Relaxed structures from a DFT study of BF3 adsorbed on bare C54-TiSi2(001)

They can include metastable forms and reference structures, such as a clean host or a free molecule. Learned potentials proposed many of the starting structures, and made any amorphous part.

A slab (1 B, 3 F, 64 Si and 32 Ti atoms), relaxed in r2SCAN+rVV10 with the first 48 atoms held:
100
Lattice="12.5473 0 0 -1.763 12.492 0 0 0 23" pbc="T T F"
Si 4.962 0.254 5
Ti 2.242 0.781 5
Si 12.07 1.307 5
Si 9.447 1.816 5
Ti 6.727 2.342 5
Si 4.008 2.869 5
Si 1.384 3.377 5
Ti 11.212 3.904 5
Si 8.493 4.43 5
Si 5.869 4.939 5
Ti 3.15 5.465 5
Si 0.43 5.992 5
Si 10.354 6.5 5
Ti 7.635 7.027 5
Si 4.915 7.553 5
Si 2.292 8.062 5
Ti -0.428 8.588 5
Si 9.4 9.115 5
Si 6.776 9.623 5
Ti 4.057 10.15 5
Si 1.337 10.676 5
Si -1.286 11.184 5
Ti 8.542 11.711 5
Si 5.822 12.238 5
Ti 0 0 7.127
Si 9.828 0.527 7.127
Si 7.204 1.035 7.127
Ti 4.485 1.562 7.127
Si 1.765 2.088 7.127
Si 11.689 2.596 7.127
Ti 8.97 3.123 7.127
Si 6.25 3.65 7.127
Si 3.627 4.158 7.127
Ti 0.907 4.684 7.127
Si 10.735 5.211 7.127
Si 8.112 5.719 7.127
Ti 5.392 6.246 7.127
Si 2.673 6.773 7.127
Si 0.049 7.281 7.127
Ti 9.877 7.808 7.127
Si 7.157 8.334 7.127
Si 4.534 8.842 7.127
Ti 1.815 9.369 7.127
Si -0.905 9.896 7.127
Si 9.019 10.404 7.127
Ti 6.299 10.931 7.127
Si 3.58 11.457 7.127
Si 0.956 11.965 7.127
Si 3.562 0.519 9.234
Ti 11.658 6.257 9.235
Ti 8.082 9.371 9.245
Ti 4.529 12.481 9.243
Si 0.908 1.06 9.28
Ti 10.76 1.561 9.332
Si 8.074 2.048 9.259
Si 5.429 2.527 9.28
Ti 2.697 3.127 9.348
Si -0.039 3.692 9.338
Si 9.879 4.182 9.264
Si 4.485 5.193 9.268
Si 1.834 5.698 9.296
Si 8.93 6.823 9.292
Si 6.304 7.317 9.263
Ti 3.602 7.803 9.329
Si 0.88 8.332 9.252
Si 10.808 8.807 9.29
Si 5.358 9.934 9.293
Si 2.741 10.422 9.253
Ti 0.02 10.927 9.31
Si 9.868 11.425 9.261
Si 7.251 11.918 9.294
Ti 7.174 4.684 9.356
Si 3.317 1.692 11.303
Si 11.282 0.073 11.375
Ti 8.59 0.734 11.403
Si 10.274 3.072 11.383
Si 7.738 3.17 11.379
Ti 5.051 3.852 11.367
Si -0.419 5.11 11.443
Ti 9.356 5.505 11.393
Si 6.627 6.205 11.396
Si 4.074 6.276 11.403
Ti 1.395 7.043 11.376
Si 11.2 7.481 11.414
Ti 5.775 8.634 11.401
Si 3.082 9.281 11.365
Si 0.548 9.497 11.368
Ti 10.391 10.117 11.409
Ti 2.222 11.716 11.391
Si -0.475 12.377 11.382
Si 5.877 1.192 11.46
Ti 0.418 2.337 11.507
Si 8.519 8.163 11.451
Si 7.668 10.556 11.459
Si 4.935 11.297 11.456
Si 2.229 4.481 11.572
F 0.884 2.66 13.458
B 2.003 3.715 13.537
F 3.128 3.033 13.96
F 1.575 4.661 14.41

A slab (1 B, 3 F, 64 Si and 32 Ti atoms), relaxed in rev-vdW-DF2 with the first 48 atoms held:
100
Lattice="12.6175 0 0 -1.7729 12.5619 0 0 0 23.1288" pbc="T T F"
Si 4.99 0.255 5.028
Ti 2.255 0.785 5.028
Si 12.138 1.314 5.028
Si 9.5 1.826 5.028
Ti 6.765 2.355 5.028
Si 4.03 2.885 5.028
Si 1.392 3.396 5.028
Ti 11.275 3.926 5.028
Si 8.541 4.455 5.028
Si 5.902 4.967 5.028
Ti 3.168 5.496 5.028
Si 0.432 6.026 5.028
Si 10.412 6.536 5.028
Ti 7.678 7.066 5.028
Si 4.942 7.595 5.028
Si 2.305 8.107 5.028
Ti -0.43 8.636 5.028
Si 9.453 9.166 5.028
Si 6.814 9.677 5.028
Ti 4.08 10.207 5.028
Si 1.344 10.736 5.028
Si -1.293 11.247 5.028
Ti 8.59 11.777 5.028
Si 5.855 12.306 5.028
Ti 0 0 7.167
Si 9.883 0.53 7.167
Si 7.244 1.041 7.167
Ti 4.51 1.571 7.167
Si 1.775 2.1 7.167
Si 11.755 2.611 7.167
Ti 9.02 3.141 7.167
Si 6.285 3.67 7.167
Si 3.647 4.181 7.167
Ti 0.912 4.71 7.167
Si 10.795 5.24 7.167
Si 8.157 5.751 7.167
Ti 5.422 6.281 7.167
Si 2.688 6.811 7.167
Si 0.049 7.322 7.167
Ti 9.932 7.852 7.167
Si 7.197 8.381 7.167
Si 4.559 8.892 7.167
Ti 1.825 9.421 7.167
Si -0.91 9.951 7.167
Si 9.069 10.462 7.167
Ti 6.334 10.992 7.167
Si 3.6 11.521 7.167
Si 0.961 12.032 7.167
Ti 6.295 0.002 9.29
Si 3.561 0.579 9.339
Si 0.91 1.071 9.316
Si 8.128 2.038 9.257
Ti 2.696 3.14 9.296
Si -0.035 3.72 9.341
Si 9.932 4.2 9.337
Si 1.858 5.703 9.342
Ti -0.88 6.281 9.299
Si 6.338 7.349 9.325
Si 0.912 8.352 9.313
Si 10.874 8.838 9.342
Ti 8.138 9.417 9.295
Si 5.384 10.008 9.323
Si 2.724 10.492 9.311
Si 9.939 11.493 9.315
Si 7.279 11.989 9.334
Ti 10.828 1.562 9.365
Si 5.444 2.584 9.374
Ti 7.214 4.722 9.417
Si 4.494 5.215 9.357
Si 8.988 6.837 9.386
Ti 3.622 7.855 9.367
Ti 0.022 10.995 9.394
Si 7.756 3.138 11.308
Ti 8.63 0.751 11.442
Si 10.322 2.995 11.445
Ti 5.788 8.701 11.426
Si 3.081 9.336 11.438
Si 0.529 9.477 11.448
Ti 10.43 10.156 11.442
Ti 2.218 11.816 11.441
Si 11.33 0.077 11.451
Si 5.878 1.207 11.516
Si 3.203 1.938 11.514
Ti 0.409 2.406 11.451
Si 2.313 4.386 11.507
Si -0.466 5.059 11.511
Si 4.16 6.431 11.462
Ti 1.418 7.023 11.45
Si 11.218 7.485 11.524
Si 8.51 8.174 11.506
Si 7.663 10.659 11.493
Si 4.998 11.343 11.492
Si -0.503 12.501 11.458
Ti 5.065 3.893 11.583
Ti 9.4 5.453 11.58
Si 6.697 6.243 11.577
F 6.142 4.216 13.497
F 8.42 5.037 13.519
B 6.987 5.456 13.463
F 6.706 6.206 14.558

A slab (1 B, 3 F, 64 Si and 32 Ti atoms), relaxed in vdW-DF2 with the first 48 atoms held:
100
Lattice="12.8861 0 0 -1.8106 12.8293 0 0 0 23.621" pbc="T T F"
Si 5.096 0.261 5.135
Ti 2.303 0.802 5.135
Si 12.396 1.342 5.135
Si 9.702 1.865 5.135
Ti 6.909 2.405 5.135
Si 4.116 2.946 5.135
Si 1.421 3.468 5.135
Ti 11.515 4.009 5.135
Si 8.722 4.55 5.135
Si 6.028 5.072 5.135
Ti 3.235 5.613 5.135
Si 0.442 6.154 5.135
Si 10.634 6.676 5.135
Ti 7.841 7.217 5.135
Si 5.048 7.757 5.135
Si 2.354 8.28 5.135
Ti -0.44 8.82 5.135
Si 9.654 9.361 5.135
Si 6.959 9.883 5.135
Ti 4.166 10.424 5.135
Si 1.373 10.964 5.135
Si -1.321 11.486 5.135
Ti 8.773 12.027 5.135
Si 5.979 12.568 5.135
Ti 0 0 7.319
Si 10.093 0.541 7.319
Si 7.399 1.063 7.319
Ti 4.606 1.604 7.319
Si 1.813 2.144 7.319
Si 12.005 2.666 7.319
Ti 9.212 3.207 7.319
Si 6.419 3.749 7.319
Si 3.725 4.27 7.319
Ti 0.931 4.811 7.319
Si 11.025 5.352 7.319
Si 8.331 5.873 7.319
Ti 5.538 6.415 7.319
Si 2.745 6.956 7.319
Si 0.05 7.478 7.319
Ti 10.144 8.019 7.319
Si 7.35 8.559 7.319
Si 4.656 9.081 7.319
Ti 1.864 9.622 7.319
Si -0.929 10.163 7.319
Si 9.262 10.685 7.319
Ti 6.469 11.226 7.319
Si 3.677 11.766 7.319
Si 0.982 12.288 7.319
Si 8.427 2.077 9.433
Si 11.088 9.06 9.434
Si 3.808 0.515 9.503
Si 0.888 1.087 9.474
Si 5.363 2.747 9.504
Si -0.054 3.812 9.475
Si 4.49 5.379 9.542
Ti 11.972 6.408 9.509
Si 9.187 6.915 9.533
Si 6.512 7.489 9.457
Ti 3.726 8.008 9.533
Si 0.89 8.627 9.518
Ti 8.337 9.588 9.532
Si 5.516 10.228 9.488
Si 2.871 10.623 9.482
Ti 0.044 11.248 9.518
Si 7.446 12.249 9.474
Ti 6.465 0.025 9.588
Ti 11.109 1.543 9.551
Ti 2.716 3.228 9.622
Si 10.099 4.224 9.567
Ti 7.337 4.862 9.608
Si 1.887 5.861 9.559
Si 10.219 11.757 9.582
Si 6.957 2.494 11.247
Si 2.309 0.677 11.42
Ti 6.053 8.881 11.535
Ti 8.877 0.777 11.638
Ti 0.389 2.446 11.599
Ti 1.078 7.255 11.627
Ti 10.687 10.191 11.614
Si 8.026 11.201 11.613
Ti 2.496 11.933 11.601
Si 10.447 2.931 11.66
Si -0.603 4.896 11.685
Si 4.532 6.661 11.655
Si 8.957 8.083 11.67
Si 2.937 9.347 11.68
Si 0.531 9.918 11.701
Ti 5.054 4.116 11.809
Ti 9.518 5.4 11.783
Si 5.505 11.398 11.773
Si 10.175 12.818 11.797
Si 1.947 4.784 11.856
Si 7.027 6.469 11.964
Si 11.407 7.097 12.166
Si 2.939 2.784 12.525
Si 6.317 0.549 12.568
F 6.161 4.349 13.697
F 8.552 4.796 13.67
B 7.193 5.458 13.771
F 7.086 6.075 14.982

A slab (1 B, 3 F, 64 Si and 32 Ti atoms), relaxed in optB88-vdW with the first 48 atoms held:
100
Lattice="12.6778 0 0 -1.7814 12.6219 0 0 0 23.2392" pbc="T T F"
Si 5.014 0.257 5.052
Ti 2.265 0.789 5.052
Si 12.195 1.321 5.052
Si 9.545 1.835 5.052
Ti 6.797 2.366 5.052
Si 4.05 2.899 5.052
Si 1.398 3.412 5.052
Ti 11.329 3.945 5.052
Si 8.581 4.476 5.052
Si 5.93 4.99 5.052
Ti 3.183 5.522 5.052
Si 0.434 6.054 5.052
Si 10.462 6.568 5.052
Ti 7.714 7.1 5.052
Si 4.966 7.632 5.052
Si 2.316 8.146 5.052
Ti -0.433 8.677 5.052
Si 9.498 9.21 5.052
Si 6.847 9.723 5.052
Ti 4.099 10.256 5.052
Si 1.351 10.787 5.052
Si -1.299 11.3 5.052
Ti 8.631 11.833 5.052
Si 5.883 12.365 5.052
Ti 0 0 7.201
Si 9.93 0.532 7.201
Si 7.279 1.046 7.201
Ti 4.532 1.578 7.201
Si 1.783 2.11 7.201
Si 11.811 2.623 7.201
Ti 9.063 3.156 7.201
Si 6.315 3.688 7.201
Si 3.665 4.201 7.201
Ti 0.916 4.733 7.201
Si 10.847 5.265 7.201
Si 8.196 5.779 7.201
Ti 5.448 6.311 7.201
Si 2.701 6.843 7.201
Si 0.049 7.357 7.201
Ti 9.98 7.889 7.201
Si 7.231 8.421 7.201
Si 4.581 8.934 7.201
Ti 1.834 9.466 7.201
Si -0.914 9.999 7.201
Si 9.113 10.512 7.201
Ti 6.364 11.045 7.201
Si 3.617 11.576 7.201
Si 0.966 12.089 7.201
Ti 6.324 0.003 9.324
Si 8.169 2.048 9.295
Ti 2.708 3.156 9.328
Ti -0.883 6.312 9.332
Ti 8.177 9.46 9.327
Si 3.576 0.592 9.38
Si 0.909 1.079 9.357
Ti 10.88 1.568 9.416
Si 5.469 2.59 9.421
Si -0.036 3.748 9.384
Si 9.977 4.225 9.376
Si 4.519 5.234 9.393
Si 1.869 5.719 9.385
Si 9.026 6.877 9.433
Si 6.367 7.384 9.365
Ti 3.639 7.894 9.42
Si 0.921 8.39 9.353
Si 10.926 8.869 9.383
Si 5.407 10.066 9.364
Si 2.732 10.546 9.351
Ti 0.022 11.048 9.447
Si 9.991 11.544 9.355
Si 7.313 12.038 9.376
Ti 7.248 4.745 9.467
Si 7.799 3.137 11.355
Si 11.389 0.043 11.502
Ti 8.685 0.75 11.475
Ti 0.397 2.427 11.483
Si 10.36 3.033 11.49
Si 4.192 6.431 11.502
Ti 1.442 7.05 11.48
Ti 5.799 8.747 11.455
Si 3.083 9.417 11.492
Si 0.54 9.495 11.5
Ti 10.489 10.193 11.473
Ti 2.215 11.884 11.472
Si -0.518 12.589 11.512
Si 5.92 1.185 11.579
Si 3.21 1.981 11.579
Ti 5.098 3.91 11.622
Si 2.333 4.37 11.574
Si -0.478 5.127 11.581
Ti 9.441 5.482 11.618
Si 6.719 6.297 11.641
Si 11.278 7.496 11.586
Si 8.536 8.238 11.565
Si 7.702 10.684 11.553
Si 5.02 11.422 11.553
F 6.18 4.25 13.535
B 7.019 5.496 13.513
F 8.456 5.08 13.556
F 6.742 6.227 14.622

The free adsorbate (1 B and 3 F atoms), relaxed in optB88-vdW:
4
pbc="F F F"
B 0 0 0
F -0.379 0.364 -1.212
F -0.877 -0.024 0.988
F 1.256 -0.34 0.224

A slab (64 Si and 32 Ti atoms), relaxed in vdW-DF2 with the first 48 atoms held:
96
Lattice="12.8861 0 0 -1.8106 12.8293 0 0 0 23.621" pbc="T T F"
Si 5.096 0.261 5.135
Ti 2.303 0.802 5.135
Si 12.396 1.342 5.135
Si 9.702 1.865 5.135
Ti 6.909 2.405 5.135
Si 4.116 2.946 5.135
Si 1.421 3.468 5.135
Ti 11.515 4.009 5.135
Si 8.722 4.55 5.135
Si 6.028 5.072 5.135
Ti 3.235 5.613 5.135
Si 0.442 6.154 5.135
Si 10.634 6.676 5.135
Ti 7.841 7.217 5.135
Si 5.048 7.757 5.135
Si 2.354 8.28 5.135
Ti -0.44 8.82 5.135
Si 9.654 9.361 5.135
Si 6.959 9.883 5.135
Ti 4.166 10.424 5.135
Si 1.373 10.964 5.135
Si -1.321 11.486 5.135
Ti 8.773 12.027 5.135
Si 5.979 12.568 5.135
Ti 0 0 7.319
Si 10.093 0.541 7.319
Si 7.399 1.063 7.319
Ti 4.606 1.604 7.319
Si 1.813 2.144 7.319
Si 12.005 2.666 7.319
Ti 9.212 3.207 7.319
Si 6.419 3.749 7.319
Si 3.725 4.27 7.319
Ti 0.931 4.811 7.319
Si 11.025 5.352 7.319
Si 8.331 5.873 7.319
Ti 5.538 6.415 7.319
Si 2.745 6.956 7.319
Si 0.05 7.478 7.319
Ti 10.144 8.019 7.319
Si 7.35 8.559 7.319
Si 4.656 9.081 7.319
Ti 1.864 9.622 7.319
Si -0.929 10.163 7.319
Si 9.262 10.685 7.319
Ti 6.469 11.226 7.319
Si 3.677 11.766 7.319
Si 0.982 12.288 7.319
Si 3.803 0.502 9.493
Si 0.866 1.089 9.466
Si 8.382 2.116 9.477
Si 5.417 2.708 9.494
Si -0.036 3.804 9.479
Ti 7.369 4.81 9.516
Si 4.518 5.415 9.508
Si 1.901 5.831 9.53
Ti 11.972 6.409 9.545
Si 9.244 6.988 9.537
Si 6.475 7.442 9.47
Si 0.906 8.595 9.527
Si 11.075 9.072 9.451
Ti 8.31 9.623 9.51
Si 5.503 10.228 9.51
Si 2.892 10.627 9.489
Ti 0.05 11.234 9.518
Si 7.423 12.268 9.469
Ti 6.465 0.019 9.615
Ti 11.075 1.579 9.581
Ti 2.755 3.197 9.608
Si 10.11 4.229 9.56
Ti 3.717 8.016 9.567
Si 10.219 11.768 9.562
Si 2.264 0.626 11.405
Si 6.933 2.524 11.377
Ti 6.104 8.837 11.53
Ti 8.864 0.784 11.636
Ti 0.368 2.414 11.598
Ti 4.941 4.086 11.634
Si 7.059 6.321 11.649
Ti 1.324 7.212 11.615
Ti 10.606 10.248 11.619
Si 8.023 11.223 11.605
Ti 2.478 11.947 11.606
Si 10.329 3.056 11.733
Si -0.555 4.819 11.718
Ti 9.703 5.636 11.655
Si 4.589 6.649 11.743
Si 8.833 8.216 11.669
Si 2.885 9.402 11.727
Si 0.438 9.829 11.684
Si 11.944 0.014 11.779
Si 1.966 4.679 11.805
Si 5.521 11.336 11.823
Si 11.727 7.063 12.203
Si 2.929 2.686 12.541
Si 6.327 0.482 12.57
